Relaxed structures from a DFT study of Al on Ga's site at the threading mixed (a+c) dislocation in GaN (P63mc)

They can include metastable forms and reference structures, such as a clean host or a free molecule. Learned potentials proposed many of the starting structures, and made any amorphous part.

The defect in the dipole's cell (AlGa335N336), relaxed in r2SCAN:
672
Lattice="19.2073 -19.3712 2.4399 18.9034 19.3712 -3.2153 0 0 10.3674" pbc="T T T"
N 16.953 11.997 -1.867
N 21.709 9.215 -1.776
N 20.168 11.986 -1.758
N 23.336 11.996 -1.795
N 15.479 14.846 -1.812
N 18.727 14.77 -1.659
Ga 13.676 10.168 -1.552
N 21.921 14.763 -1.637
Ga 28.041 7.448 -1.509
Ga 26.45 10.162 -1.374
N 20.629 17.536 -1.432
N 17.453 17.573 -1.443
Ga 16.892 10.12 -1.276
Ga 15.337 12.95 -1.318
Ga 24.911 7.425 -1.202
Ga 23.298 10.159 -1.181
Ga 24.938 12.915 -1.187
Ga 26.618 4.718 -1.125
Ga 18.546 7.351 -1.14
Ga 21.756 7.388 -1.085
Ga 20.114 10.134 -1.149
Ga 18.573 12.9 -1.129
Ga 21.774 12.907 -1.091
Ga 17.154 15.701 -1
Ga 20.336 4.612 -0.91
Ga 23.511 4.647 -0.936
Ga 20.359 15.672 -0.939
Ga 28.594 2.091 -0.79
Ga 25.463 1.912 -0.689
Ga 19.084 18.452 -0.714
Ga 35.333 0.977 -0.638
Ga 32.212 1.267 -0.624
Ga 19.144 1.821 -0.62
Ga 22.305 1.864 -0.627
Ga 30.316 -0.501 -0.48
N 32.565 4.775 -0.382
Ga 21.062 -0.929 -0.29
Ga 24.224 -0.89 -0.316
Ga 27.365 -0.808 -0.329
N 7.078 4.641 -0.28
Ga 12.851 0.536 -0.125
Ga 34.167 3.774 -0.125
N 10.352 4.575 -0.112
N 8.86 7.397 -0.062
Ga 26.216 -3.631 0.028
Ga 9.882 0.839 0.03
Ga 3.566 0.918 0.049
Ga 6.731 0.911 0.038
N 31.309 -4.389 0.12
N 10.522 10.21 0.099
Ga 29.491 -3.548 0.246
N 12.118 7.325 0.22
Ga 16.794 -3.802 0.318
Ga 5.443 3.695 0.262
Ga 8.653 3.663 0.331
N 29.553 4.797 0.265
N 13.716 4.409 0.404
N 27.979 7.47 0.431
N 13.72 10.183 0.421
Ga 7.209 6.469 0.454
Ga 11.926 3.575 0.558
Ga 10.427 6.413 0.64
N 15.328 7.284 0.591
N 26.405 10.183 0.571
N 15.374 12.971 0.65
Ga 31.273 -6.286 0.726
N 12.203 -4.774 0.724
Ga 31.187 4.073 0.709
N 24.89 7.419 0.744
N 16.915 10.125 0.69
Ga 15.398 -6.59 0.832
N 26.593 4.691 0.816
N 18.564 7.331 0.823
N 20.114 10.136 0.808
N 23.277 10.168 0.77
N 18.571 12.919 0.831
N 24.894 12.946 0.761
N 10.642 -7.439 0.881
N 17.13 4.504 0.93
Ga 29.606 6.603 0.881
N 21.759 7.375 0.869
Ga 12.08 9.207 0.866
N 21.749 12.929 0.863
N 33.483 -1.651 1.001
N 20.363 4.58 1.05
N 23.524 4.622 1.016
Ga 13.672 6.289 1.018
N 17.132 15.729 0.961
N 20.323 15.704 1.017
Ga 28.017 9.273 1.058
Ga 13.693 12.059 1.072
N 7.549 -7.387 1.233
Ga 13.846 -4.066 1.185
Ga 33.129 -3.531 1.247
N 28.65 2.01 1.161
Ga 15.275 9.176 1.189
N 19.042 18.494 1.24
Ga 12.275 -6.586 1.332
N 9.225 -4.667 1.264
N 35.353 1.032 1.322
N 32.24 1.348 1.314
N 19.172 1.778 1.34
N 22.337 1.832 1.33
N 25.5 1.874 1.27
Ga 26.501 6.534 1.313
Ga 24.877 9.25 1.34
Ga 16.932 11.983 1.349
N 30.297 -0.522 1.446
N 16.014 1.633 1.355
Ga 28.192 3.837 1.407
Ga 16.951 6.4 1.405
Ga 18.508 9.2 1.404
Ga 23.338 11.993 1.438
Ga 15.448 14.801 1.401
Ga 10.692 -9.243 1.497
N 6.158 -4.608 1.493
Ga 20.189 6.45 1.55
Ga 23.37 6.48 1.52
Ga 21.715 9.226 1.454
Ga 20.155 11.978 1.467
N 11.202 -1.987 1.562
N 24.249 -0.926 1.639
N 27.38 -0.853 1.621
Ga 15.61 3.506 1.591
Ga 18.701 14.747 1.562
Ga 21.902 14.747 1.591
N 8.057 -1.851 1.681
N 14.766 -1.368 1.706
N 17.907 -1.061 1.726
N 21.087 -0.968 1.667
Ga 35.143 -0.851 1.741
Ga 18.813 3.65 1.747
Ga 25.137 3.733 1.685
Ga 9.163 -6.506 1.777
Ga 10.83 -3.825 1.847
N 4.895 -1.832 1.757
N 12.834 0.567 1.804
Ga 21.999 3.697 1.772
N 34.142 3.866 1.81
Ga 17.429 17.538 1.781
Ga 20.601 17.513 1.795
N 23.036 -3.713 1.949
Ga 32.116 -0.572 1.886
N 19.876 -3.753 2.023
N 26.245 -3.673 1.989
N 3.592 0.942 2.005
N 6.756 0.938 1.993
N 9.897 0.88 1.982
Ga 27.161 1.035 1.992
Ga 30.365 1.486 2.033
N 23.068 -14.725 2.123
Ga 7.766 -3.71 2.131
Ga 17.674 0.826 2.107
Ga 20.811 0.908 2.082
Ga 23.975 0.95 2.051
Ga 33.849 2.014 2.127
N 19.898 -14.721 2.191
N 21.624 -6.489 2.191
N 24.818 -6.459 2.174
N 29.515 -3.556 2.194
N 5.468 3.719 2.221
N 21.629 -11.981 2.27
N 24.827 -11.968 2.253
N 23.269 -9.225 2.262
N 26.487 -9.196 2.321
N 28.059 -6.396 2.326
N 16.772 -3.886 2.255
Ga 4.629 -3.692 2.251
Ga 14.656 0.574 2.251
N 8.684 3.698 2.294
N 16.778 -14.659 2.38
N 18.472 -11.971 2.431
N 20.092 -9.249 2.36
N 18.474 -6.541 2.373
Ga 19.56 -1.886 2.442
Ga 22.722 -1.841 2.388
Ga 25.888 -1.79 2.384
Ga 29.056 -1.661 2.363
Ga 12.88 -1.403 2.406
Ga 9.706 -1.005 2.384
Ga 6.52 -0.932 2.449
N 7.232 6.488 2.414
Ga 19.606 -18.451 2.524
Ga 16.394 -2.038 2.534
Ga 3.346 -0.924 2.487
N 11.959 3.595 2.516
N 31.064 3.758 2.526
N 16.935 -9.259 2.618
N 10.463 6.431 2.607
Ga 21.474 -15.685 2.723
N 31.34 -6.289 2.704
Ga 21.495 -4.624 2.692
Ga 24.673 -4.583 2.67
Ga 11.564 1.698 2.714
Ga 2.043 1.846 2.732
Ga 5.211 1.849 2.71
Ga 8.385 1.816 2.724
Ga 18.334 -15.676 2.836
N 15.332 -11.939 2.751
Ga 23.239 -7.371 2.846
N 15.339 -6.563 2.771
Ga 27.931 -4.492 2.799
N 29.544 6.54 2.819
N 12.116 9.2 2.839
Ga 20.061 -12.92 2.941
Ga 23.222 -12.908 2.853
Ga 21.697 -10.154 2.939
Ga 24.875 -10.125 2.912
Ga 26.444 -7.325 2.902
Ga 18.39 -4.686 2.859
Ga 7.099 4.614 2.941
Ga 32.672 4.68 2.869
Ga 28.084 -10.111 3.037
N 13.786 -9.242 3.01
Ga 20.089 -7.412 2.952
N 13.727 -3.783 3.002
N 13.734 6.299 2.996
N 27.968 9.243 2.999
N 13.716 12.07 3.046
Ga 18.551 -10.165 3.118
Ga 29.678 -7.27 3.14
Ga 10.359 4.532 3.1
Ga 16.936 -12.889 3.176
N 12.203 -11.898 3.198
Ga 16.968 -7.443 3.235
N 33.115 -3.528 3.201
Ga 8.85 7.381 3.154
N 15.306 9.174 3.161
N 12.213 -6.53 3.272
Ga 15.318 -4.724 3.329
N 28.094 3.743 3.346
N 26.445 6.488 3.257
N 24.849 9.233 3.286
Ga 10.488 10.197 3.311
N 16.953 11.997 3.316
Ga 15.412 -10.146 3.446
N 10.636 -9.209 3.438
Ga 31.358 -4.421 3.356
N 16.977 6.379 3.371
Ga 12.079 7.3 3.43
N 18.523 9.196 3.365
N 21.709 9.216 3.408
N 20.168 11.987 3.425
N 23.336 11.996 3.389
N 15.478 14.847 3.372
N 15.54 3.519 3.527
Ga 29.696 4.745 3.508
N 20.178 6.426 3.507
N 23.336 6.448 3.471
N 18.725 14.773 3.525
N 21.921 14.764 3.546
Ga 13.829 -12.81 3.592
N 25.07 3.679 3.631
Ga 13.758 4.419 3.642
Ga 13.676 10.168 3.632
Ga 13.839 -7.447 3.669
N 9.104 -6.465 3.72
N 35.108 -0.809 3.696
N 18.768 3.62 3.705
N 21.947 3.654 3.726
Ga 28.04 7.449 3.674
N 17.449 17.58 3.741
N 10.735 -3.741 3.783
N 32.087 -0.557 3.823
Ga 15.294 7.292 3.802
Ga 26.449 10.163 3.81
N 20.628 17.537 3.752
Ga 12.265 -10.111 3.867
Ga 16.892 10.121 3.908
Ga 15.337 12.951 3.865
Ga 12.35 -4.73 3.969
N 20.756 0.859 4.036
N 23.91 0.895 4.007
N 27.091 0.976 3.953
N 30.299 1.368 3.974
Ga 18.546 7.351 4.043
Ga 24.911 7.425 3.982
Ga 20.113 10.135 4.034
Ga 23.298 10.159 4.003
Ga 24.938 12.915 3.996
Ga 10.707 -7.419 4.125
N 7.7 -3.661 4.077
N 17.624 0.786 4.057
N 33.84 2.095 4.071
Ga 17.084 4.555 4.143
Ga 26.618 4.718 4.058
Ga 21.756 7.389 4.099
Ga 18.572 12.902 4.054
Ga 21.773 12.908 4.093
N 4.578 -3.653 4.203
Ga 33.465 -1.723 4.22
N 14.619 0.547 4.185
Ga 23.511 4.647 4.248
Ga 17.152 15.705 4.183
Ga 20.359 15.673 4.245
N 22.67 -1.892 4.343
N 25.838 -1.846 4.34
N 28.981 -1.752 4.319
N 12.826 -1.329 4.342
N 9.647 -0.954 4.344
Ga 20.336 4.613 4.274
N 19.508 -1.94 4.397
N 3.296 -0.883 4.441
N 6.463 -0.886 4.405
Ga 28.593 2.093 4.396
N 19.628 -18.42 4.48
Ga 7.575 -7.387 4.473
Ga 9.254 -4.693 4.508
N 16.392 -2.116 4.485
Ga 25.463 1.912 4.495
Ga 19.082 18.453 4.471
N 21.446 -4.664 4.644
N 24.645 -4.618 4.63
Ga 35.331 0.979 4.566
Ga 32.21 1.268 4.589
Ga 15.99 1.709 4.578
Ga 19.144 1.821 4.564
Ga 22.305 1.864 4.556
N 21.492 -15.661 4.677
Ga 6.151 -4.623 4.728
Ga 30.317 -0.501 4.702
N 11.501 1.781 4.673
N 1.994 1.887 4.686
N 5.167 1.89 4.665
N 8.345 1.864 4.681
N 18.341 -15.643 4.786
N 23.232 -12.891 4.807
N 23.22 -7.386 4.801
N 18.315 -4.742 4.804
N 27.922 -4.543 4.77
Ga 11.15 -2.074 4.795
N 32.57 4.783 4.807
N 20.055 -12.902 4.89
N 21.683 -10.151 4.89
N 24.881 -10.122 4.87
N 20.046 -7.43 4.899
N 26.449 -7.341 4.866
Ga 8.026 -1.885 4.908
Ga 14.737 -1.286 4.943
Ga 17.887 -0.999 4.948
Ga 21.063 -0.928 4.893
Ga 24.224 -0.89 4.868
Ga 27.366 -0.807 4.855
N 7.078 4.641 4.903
N 28.109 -10.112 5.003
Ga 4.866 -1.855 4.986
N 16.909 -12.863 5.117
N 18.517 -10.163 5.062
N 29.715 -7.287 5.113
Ga 12.851 0.536 5.058
Ga 34.169 3.779 5.068
N 10.352 4.575 5.072
N 8.86 7.397 5.121
Ga 18.09 -17.507 5.242
N 16.901 -7.472 5.177
Ga 23.013 -3.679 5.176
Ga 26.216 -3.631 5.211
Ga 9.882 0.839 5.214
Ga 3.566 0.918 5.233
Ga 6.731 0.911 5.222
N 15.203 -4.814 5.266
N 31.308 -4.389 5.303
Ga 19.864 -3.713 5.256
N 10.522 10.21 5.283
Ga 19.951 -14.757 5.424
Ga 23.104 -14.752 5.352
N 15.357 -10.162 5.387
Ga 21.624 -6.463 5.423
Ga 24.802 -6.43 5.4
Ga 29.491 -3.548 5.43
Ga 5.442 3.695 5.446
N 29.55 4.802 5.446
N 12.118 7.325 5.404
N 13.762 -12.847 5.533
Ga 21.66 -11.992 5.503
Ga 24.838 -11.977 5.478
Ga 23.276 -9.215 5.492
Ga 26.474 -9.19 5.543
Ga 28.023 -6.375 5.544
Ga 16.794 -3.802 5.502
Ga 8.653 3.663 5.515
Ga 16.855 -14.709 5.623
Ga 20.12 -9.24 5.596
N 13.765 -7.481 5.609
Ga 18.496 -6.512 5.614
N 13.716 4.409 5.588
Ga 7.209 6.469 5.638
N 27.978 7.471 5.614
N 13.721 10.183 5.605
Ga 18.525 -11.988 5.67
Ga 11.926 3.575 5.742
N 12.203 -10.138 5.807
Ga 10.427 6.413 5.824
N 15.328 7.284 5.775
N 26.405 10.184 5.754
N 15.374 12.97 5.833
Ga 16.984 -9.269 5.86
Ga 31.273 -6.285 5.909
N 12.203 -4.774 5.907
Ga 31.186 4.085 5.889
N 24.89 7.419 5.928
N 16.915 10.124 5.874
N 24.894 12.946 5.945
Ga 15.399 -11.975 5.991
Ga 15.398 -6.59 6.016
N 26.593 4.691 6
N 18.564 7.331 6.007
Ga 12.08 9.207 6.05
N 20.114 10.136 5.992
N 23.277 10.168 5.953
N 18.572 12.918 6.014
N 21.749 12.929 6.046
N 10.642 -7.438 6.065
N 17.13 4.504 6.113
Ga 29.605 6.606 6.065
N 21.759 7.375 6.053
N 17.133 15.728 6.144
N 33.482 -1.651 6.183
N 20.364 4.58 6.234
N 23.524 4.622 6.199
Ga 13.672 6.289 6.202
Ga 28.017 9.274 6.242
N 20.324 15.704 6.201
Ga 13.843 -9.271 6.253
N 28.654 2.012 6.345
Ga 13.693 12.059 6.255
Ga 12.272 -11.935 6.441
N 7.549 -7.387 6.417
N 9.225 -4.667 6.448
Ga 13.846 -4.066 6.368
Ga 33.129 -3.53 6.43
Ga 15.275 9.176 6.372
N 19.042 18.493 6.424
Ga 12.275 -6.586 6.516
N 35.315 1.057 6.534
N 32.278 1.363 6.532
N 16.014 1.633 6.539
N 19.172 1.778 6.524
N 22.338 1.832 6.514
N 25.501 1.874 6.453
Ga 26.5 6.534 6.497
Ga 24.877 9.25 6.523
Ga 16.932 11.983 6.533
N 30.305 -0.515 6.625
Ga 28.193 3.838 6.591
Ga 16.951 6.4 6.589
Ga 18.508 9.2 6.587
Ga 21.715 9.226 6.638
Ga 23.338 11.993 6.622
Ga 15.45 14.8 6.584
Ga 10.691 -9.241 6.68
N 6.158 -4.607 6.676
N 11.202 -1.987 6.746
Ga 20.189 6.45 6.733
Ga 23.37 6.48 6.704
Ga 20.156 11.978 6.651
Ga 18.702 14.746 6.746
N 24.25 -0.926 6.823
N 27.384 -0.852 6.804
Ga 15.61 3.506 6.775
Ga 21.902 14.747 6.775
N 8.057 -1.851 6.865
N 4.894 -1.832 6.941
N 14.766 -1.368 6.89
N 17.907 -1.061 6.91
N 21.087 -0.968 6.851
Ga 35.138 -0.843 6.925
Ga 18.813 3.65 6.931
Ga 25.138 3.733 6.868
Ga 9.163 -6.506 6.96
Ga 10.83 -3.825 7.031
N 12.834 0.567 6.988
Ga 21.999 3.697 6.956
N 34.143 3.82 7.003
Ga 17.43 17.535 6.965
Ga 20.601 17.512 6.978
N 23.037 -3.713 7.132
Ga 32.122 -0.566 7.072
N 18.04 -17.458 7.198
N 19.877 -3.753 7.207
N 26.246 -3.672 7.173
N 3.59 0.943 7.189
N 6.755 0.939 7.176
N 9.897 0.881 7.166
Ga 23.976 0.95 7.234
Ga 27.164 1.036 7.176
Ga 30.377 1.494 7.214
N 23.068 -14.725 7.307
Ga 7.765 -3.71 7.315
Ga 17.674 0.826 7.291
Ga 20.811 0.908 7.266
Al 33.854 2.026 7.315
N 19.898 -14.721 7.374
N 24.827 -11.968 7.436
N 23.269 -9.225 7.446
N 21.624 -6.489 7.375
N 24.818 -6.458 7.358
N 16.773 -3.885 7.439
Ga 4.629 -3.692 7.435
N 29.516 -3.553 7.377
Ga 14.656 0.574 7.435
N 5.468 3.719 7.404
N 21.629 -11.981 7.454
N 20.093 -9.248 7.544
N 26.487 -9.196 7.505
N 28.059 -6.394 7.509
Ga 29.062 -1.656 7.545
N 8.684 3.698 7.477
N 16.779 -14.657 7.567
N 18.473 -11.969 7.615
N 18.474 -6.54 7.557
Ga 19.56 -1.886 7.626
Ga 22.723 -1.841 7.572
Ga 25.89 -1.788 7.568
Ga 12.88 -1.403 7.59
Ga 9.706 -1.005 7.568
Ga 6.52 -0.932 7.633
N 7.232 6.488 7.598
Ga 19.604 -18.452 7.707
Ga 16.395 -2.038 7.718
Ga 3.345 -0.924 7.671
N 11.959 3.595 7.7
N 31.059 3.755 7.703
N 16.936 -9.258 7.802
N 10.463 6.431 7.791
Ga 21.474 -15.685 7.907
N 15.333 -11.936 7.933
N 31.34 -6.289 7.888
Ga 21.495 -4.623 7.876
Ga 24.673 -4.582 7.854
Ga 11.564 1.698 7.898
Ga 2.04 1.847 7.915
Ga 5.21 1.85 7.894
Ga 8.384 1.817 7.908
Ga 18.335 -15.676 8.02
Ga 23.222 -12.908 8.036
Ga 23.239 -7.371 8.029
N 15.34 -6.562 7.955
Ga 18.391 -4.685 8.043
Ga 27.932 -4.49 7.982
Ga 32.673 4.668 8.049
N 29.544 6.538 8.003
N 12.116 9.2 8.023
Ga 20.061 -12.92 8.125
Ga 21.697 -10.154 8.122
Ga 24.875 -10.125 8.096
Ga 20.09 -7.411 8.135
Ga 26.445 -7.324 8.085
Ga 7.098 4.614 8.125
Ga 28.084 -10.111 8.22
N 13.786 -9.241 8.193
N 13.727 -3.783 8.186
N 13.734 6.299 8.18
N 27.968 9.243 8.183
N 13.716 12.07 8.229
Ga 18.552 -10.164 8.302
Ga 29.678 -7.269 8.323
Ga 10.359 4.532 8.284
Ga 8.85 7.381 8.338
N 15.306 9.173 8.345
Ga 16.937 -12.886 8.359
N 12.203 -11.896 8.383
Ga 16.968 -7.442 8.418
N 33.117 -3.53 8.384
N 26.445 6.489 8.441
N 12.213 -6.529 8.455
Ga 15.318 -4.723 8.512
Ga 31.359 -4.421 8.54
N 28.094 3.744 8.53
N 18.523 9.196 8.549
N 24.85 9.233 8.47
Ga 10.488 10.197 8.495
Ga 15.413 -10.144 8.63
N 10.636 -9.208 8.622
N 16.977 6.379 8.555
Ga 12.079 7.3 8.613
N 15.54 3.519 8.711
Ga 29.697 4.744 8.694
N 20.178 6.426 8.691
N 23.336 6.447 8.655
Ga 13.831 -12.803 8.777
N 25.069 3.679 8.815
Ga 13.758 4.419 8.825
Ga 13.839 -7.447 8.853
N 9.104 -6.464 8.904
N 35.108 -0.816 8.878
N 18.768 3.619 8.889
N 21.947 3.654 8.91
N 10.735 -3.741 8.967
N 32.083 -0.567 9.007
Ga 15.294 7.292 8.986
Ga 12.265 -10.108 9.051
N 27.091 0.976 9.136
Ga 12.35 -4.73 9.153
N 17.624 0.786 9.24
N 20.756 0.859 9.219
N 23.91 0.895 9.19
N 30.297 1.365 9.153
N 33.843 2.094 9.212
Ga 10.707 -7.418 9.309
N 7.7 -3.661 9.261
Ga 17.084 4.555 9.326
N 4.578 -3.653 9.387
Ga 33.465 -1.727 9.404
N 14.619 0.547 9.368
N 22.67 -1.892 9.526
N 25.838 -1.846 9.523
N 28.98 -1.752 9.501
N 12.826 -1.329 9.526
N 9.647 -0.954 9.527
N 19.508 -1.941 9.581
N 3.296 -0.883 9.625
N 6.463 -0.886 9.589
N 19.621 -18.419 9.664
Ga 7.575 -7.386 9.657
Ga 9.254 -4.692 9.691
N 16.392 -2.116 9.669
N 21.446 -4.664 9.828
N 24.645 -4.618 9.814
Ga 15.99 1.709 9.761
N 5.167 1.89 9.849
N 21.491 -15.661 9.861
Ga 6.151 -4.623 9.912
N 11.501 1.781 9.856
N 1.996 1.887 9.869
N 8.345 1.864 9.864
N 18.34 -15.642 9.969
N 23.231 -12.891 9.991
N 23.22 -7.387 9.984
N 26.449 -7.341 10.049
N 18.315 -4.743 9.988
N 27.922 -4.543 9.953
Ga 11.15 -2.074 9.979
N 20.054 -12.903 10.074
N 21.683 -10.151 10.073
N 24.881 -10.122 10.054
N 20.045 -7.431 10.083
Ga 8.026 -1.885 10.092
Ga 14.737 -1.286 10.127
Ga 17.887 -0.999 10.131
N 18.516 -10.165 10.247
N 28.108 -10.112 10.187
Ga 4.866 -1.855 10.169
N 16.905 -12.867 10.301
N 29.715 -7.287 10.297
Ga 18.082 -17.504 10.425
N 16.901 -7.473 10.361
N 15.203 -4.814 10.45
Ga 19.864 -3.713 10.439
Ga 23.013 -3.679 10.359
Ga 23.104 -14.752 10.536
Ga 19.949 -14.757 10.609
N 15.356 -10.164 10.571
Ga 21.624 -6.463 10.607
Ga 24.802 -6.431 10.584
N 13.764 -12.856 10.717
Ga 21.659 -11.992 10.687
Ga 24.838 -11.977 10.662
Ga 23.275 -9.215 10.675
Ga 26.474 -9.19 10.727
Ga 28.023 -6.375 10.728
Ga 16.847 -14.715 10.803
Ga 20.119 -9.241 10.78
N 13.765 -7.482 10.793
Ga 18.496 -6.512 10.798
Ga 18.523 -11.991 10.854
N 12.204 -10.141 10.991
Ga 16.983 -9.27 11.044
Ga 15.398 -11.977 11.176
Ga 13.843 -9.272 11.437
Ga 12.274 -11.939 11.625
N 18.046 -17.457 12.379
